Relaxed structures: I41/amd ScPO4(110) on C2/c Nb2O5(100)

2 cells of ScPO4(110) on 2 of Nb2O5(100), with [001] along [001]; the film is strained by +4.9% and −4.4% in the plane and −0.1% along its normal. The learned potential PET-MAD placed the film on the substrate, for up to three pairs of terminations. DFT then relaxed up to 6 Å on each side of the interface, with the rest of the substrate held and the rest of the film rigid, and the same atoms of each slab alone.

The interface (24 Nb, 124 O, 16 P and 16 Sc atoms), relaxed in r2SCAN+rVV10:
180
Lattice="0 5.5447 0 -9.7361 0 0 0 0 50.4" pbc="T T F"
O -5.008 2.349 6.687
O -0.14 2.349 6.687
O -9.595 5.122 6.69
O -4.726 5.122 6.69
Nb -5.954 0.767 7.488
Nb -1.086 0.767 7.488
O -7.405 2.125 7.472
O -2.537 2.125 7.472
Nb -8.659 3.539 7.487
Nb -3.791 3.539 7.487
O -7.199 4.896 7.47
O -2.331 4.896 7.47
O -5.383 0.87 9.279
O -0.515 0.87 9.279
O -9.223 3.641 9.279
O -4.355 3.641 9.279
O -7.583 0.005 10.615
O -2.716 0.005 10.615
O -7.022 2.777 10.615
O -2.154 2.777 10.615
Nb -6.051 1.32 11.016
Nb -1.183 1.32 11.016
Nb -8.552 4.093 11.017
Nb -3.684 4.093 11.017
O -9.384 2.2 11.822
O -4.516 2.2 11.822
O -5.22 4.972 11.822
O -0.352 4.972 11.822
O -6.95 1.142 12.914
O -2.082 1.142 12.914
O -7.654 3.915 12.914
O -2.786 3.915 12.914
Nb -8.477 2.033 13.729
Nb -3.609 2.033 13.729
Nb -6.127 4.805 13.729
Nb -1.259 4.805 13.729
O -9.46 0.571 14.112
O -4.592 0.571 14.112
O -5.144 3.344 14.112
O -0.276 3.344 14.112
O -7.788 2.5 15.451
O -2.92 2.5 15.451
O -6.816 5.272 15.451
O -1.948 5.272 15.451
O -5.144 1.657 16.791
O -0.276 1.657 16.791
O -9.46 4.429 16.791
O -4.592 4.429 16.791
Nb -6.127 0.195 17.173
Nb -1.259 0.195 17.173
Nb -8.477 2.967 17.173
Nb -3.609 2.967 17.173
O -7.654 1.086 17.988
O -2.786 1.086 17.988
O -6.95 3.858 17.988
O -2.082 3.858 17.988
O -5.22 0.03 19.103
O -0.365 0.043 19.08
O -9.374 2.783 19.087
O -4.512 2.828 19.085
Nb -1.178 3.692 19.848
Nb -8.556 0.915 19.907
Nb -3.684 0.928 19.87
Nb -6.042 3.697 19.965
O -7.589 4.974 20.206
O -7.026 2.218 20.286
O -2.105 2.211 20.274
O -2.743 4.991 20.301
O -0.431 4.137 21.542
O -4.327 1.586 21.552
O -9.072 1.158 21.727
O -5.61 4.186 21.757
O -2.19 0.446 22.912
O -7.555 3.02 23.213
Nb -3.618 1.563 23.306
Nb -1.124 4.351 23.281
Nb -8.659 1.568 23.542
O -2.717 3.321 23.559
Nb -6.009 4.23 23.654
O -4.742 0.124 23.81
O -0.379 2.638 23.916
O -5.055 2.785 24.238
O -7.271 0.3 24.303
O -0.035 5.362 24.375
O -2.704 1.261 25.493
O -8.566 1.961 25.724
O -6.883 3.894 25.734
O -4.003 4.622 25.965
Sc -7.776 0.143 26.404
P -3.123 0.175 26.52
P -7.734 2.931 26.553
Sc -3.077 2.972 26.714
O -1.974 4.877 27.147
O -8.636 3.892 27.346
O -6.873 1.963 27.373
O -3.811 1.088 27.561
O -1.366 2.532 27.918
O -9.384 0.628 27.976
O -6.242 5.253 28.013
O -4.523 3.355 28.169
P -0.534 1.568 28.793
Sc -0.512 4.362 28.784
Sc -5.433 1.532 28.918
P -5.444 4.323 28.918
O -1.411 0.617 29.619
O -9.457 2.53 29.665
O -6.324 3.368 29.721
O -4.639 5.271 29.805
O -7.031 1.127 30.32
O -2.171 3.895 30.29
O -8.714 4.765 30.322
O -3.851 1.97 30.357
P -7.864 0.171 31.169
Sc -2.996 0.171 31.167
Sc -7.864 2.943 31.167
P -2.996 2.943 31.169
O -8.728 1.114 32.008
O -2.129 2.002 32.005
O -3.86 3.887 32.008
O -6.997 4.774 32.005
O -4.566 0.614 32.648
O -6.291 2.501 32.643
O -9.434 3.386 32.648
O -1.423 5.273 32.643
P -5.431 1.558 33.485
Sc -0.561 1.558 33.486
Sc -5.429 4.33 33.486
P -0.563 4.33 33.485
O -6.287 0.612 34.326
O -4.576 2.504 34.327
O -1.419 3.385 34.326
O -9.444 5.276 34.327
O -2.144 1.118 34.96
O -8.718 1.996 34.96
O -7.012 3.891 34.96
O -3.85 4.769 34.96
Sc -7.864 0.171 35.802
P -2.996 0.171 35.803
P -7.864 2.943 35.803
Sc -2.996 2.943 35.802
O -3.86 1.114 36.642
O -6.997 2.002 36.64
O -8.728 3.887 36.642
O -2.129 4.774 36.64
O -9.434 0.614 37.283
O -1.423 2.501 37.278
O -4.566 3.386 37.283
O -6.291 5.273 37.278
Sc -5.429 1.558 38.12
P -0.563 1.558 38.119
P -5.431 4.33 38.119
Sc -0.561 4.33 38.12
O -1.402 0.604 38.973
O -9.461 2.512 38.974
O -6.27 3.377 38.973
O -4.593 5.284 38.974
O -7.032 1.134 39.57
O -3.831 1.98 39.572
O -2.164 3.906 39.57
O -8.699 4.753 39.572
P -7.865 0.171 40.407
P -2.998 2.944 40.407
Sc -2.996 0.171 40.47
Sc -7.864 2.943 40.47
O -2.116 2.016 41.25
O -6.984 4.788 41.25
O -8.743 1.101 41.251
O -3.875 3.873 41.251
O -4.476 0.69 41.981
O -6.387 2.424 41.98
O -9.344 3.463 41.981
O -1.519 5.197 41.98
Sc -0.563 1.556 42.591
Sc -5.431 4.329 42.591
P -5.43 1.558 42.877
P -0.562 4.33 42.877
O -6.105 0.44 43.673
O -4.755 2.677 43.669
O -1.237 3.212 43.673
O -9.623 5.449 43.669

The strained slab of I41/amd ScPO4(110) alone (64 O, 16 P and 16 Sc atoms), relaxed in r2SCAN+rVV10:
96
Lattice="0 5.5447 0 -9.7361 0 0 0 0 32" pbc="T T F"
O -2.297 1.294 6.983
O -8.525 1.832 6.983
O -7.165 4.067 6.983
O -3.657 4.605 6.983
P -2.977 0.177 7.776
P -7.846 2.95 7.776
Sc -7.845 0.177 8.048
Sc -2.977 2.949 8.048
O -3.934 1.045 8.669
O -6.888 2.081 8.668
O -8.802 3.817 8.669
O -2.02 4.854 8.668
O -9.403 0.628 9.402
O -1.419 2.498 9.402
O -4.535 3.401 9.402
O -6.287 5.27 9.402
Sc -5.412 1.563 10.189
P -0.543 1.563 10.243
P -5.411 4.335 10.243
Sc -0.544 4.336 10.189
O -1.38 0.601 11.078
O -9.444 2.526 11.08
O -6.248 3.373 11.078
O -4.576 5.298 11.08
O -7.009 1.134 11.67
O -3.815 1.992 11.673
O -2.141 3.907 11.67
O -8.683 4.764 11.673
P -7.845 0.177 12.525
Sc -2.977 0.176 12.524
Sc -7.845 2.949 12.524
P -2.977 2.949 12.525
O -8.708 1.12 13.364
O -2.11 2.007 13.362
O -3.84 3.892 13.364
O -6.978 4.78 13.362
O -4.546 0.62 14.005
O -6.272 2.507 14
O -9.414 3.392 14.005
O -1.404 5.279 14
P -5.411 1.564 14.841
Sc -0.542 1.564 14.842
Sc -5.41 4.336 14.842
P -0.543 4.336 14.841
O -6.268 0.618 15.682
O -4.556 2.51 15.684
O -1.4 3.391 15.682
O -9.425 5.282 15.684
O -2.124 1.124 16.317
O -8.698 2.002 16.317
O -6.992 3.897 16.317
O -3.83 4.774 16.317
Sc -7.845 0.176 17.158
P -2.977 0.177 17.16
P -7.845 2.949 17.16
Sc -2.977 2.949 17.158
O -3.84 1.12 17.999
O -6.978 2.007 17.996
O -8.708 3.892 17.999
O -2.11 4.78 17.996
O -9.414 0.62 18.639
O -1.404 2.507 18.634
O -4.546 3.392 18.639
O -6.272 5.279 18.634
Sc -5.41 1.564 19.477
P -0.543 1.564 19.476
P -5.411 4.336 19.476
Sc -0.542 4.336 19.477
O -1.383 0.61 20.33
O -9.442 2.518 20.331
O -6.251 3.382 20.33
O -4.574 5.29 20.331
O -7.013 1.14 20.926
O -3.812 1.986 20.928
O -2.145 3.912 20.926
O -8.68 4.758 20.928
P -7.846 0.177 21.763
Sc -2.976 0.177 21.827
Sc -7.844 2.949 21.827
P -2.978 2.95 21.763
O -8.723 1.107 22.607
O -2.096 2.022 22.606
O -3.856 3.879 22.607
O -6.965 4.794 22.606
O -4.456 0.696 23.337
O -6.367 2.43 23.336
O -9.324 3.469 23.337
O -1.499 5.202 23.336
Sc -0.544 1.562 23.948
Sc -5.412 4.335 23.948
P -5.411 1.564 24.233
P -0.543 4.336 24.233
O -6.085 0.446 25.029
O -4.735 2.683 25.026
O -1.217 3.218 25.029
O -9.604 5.455 25.026
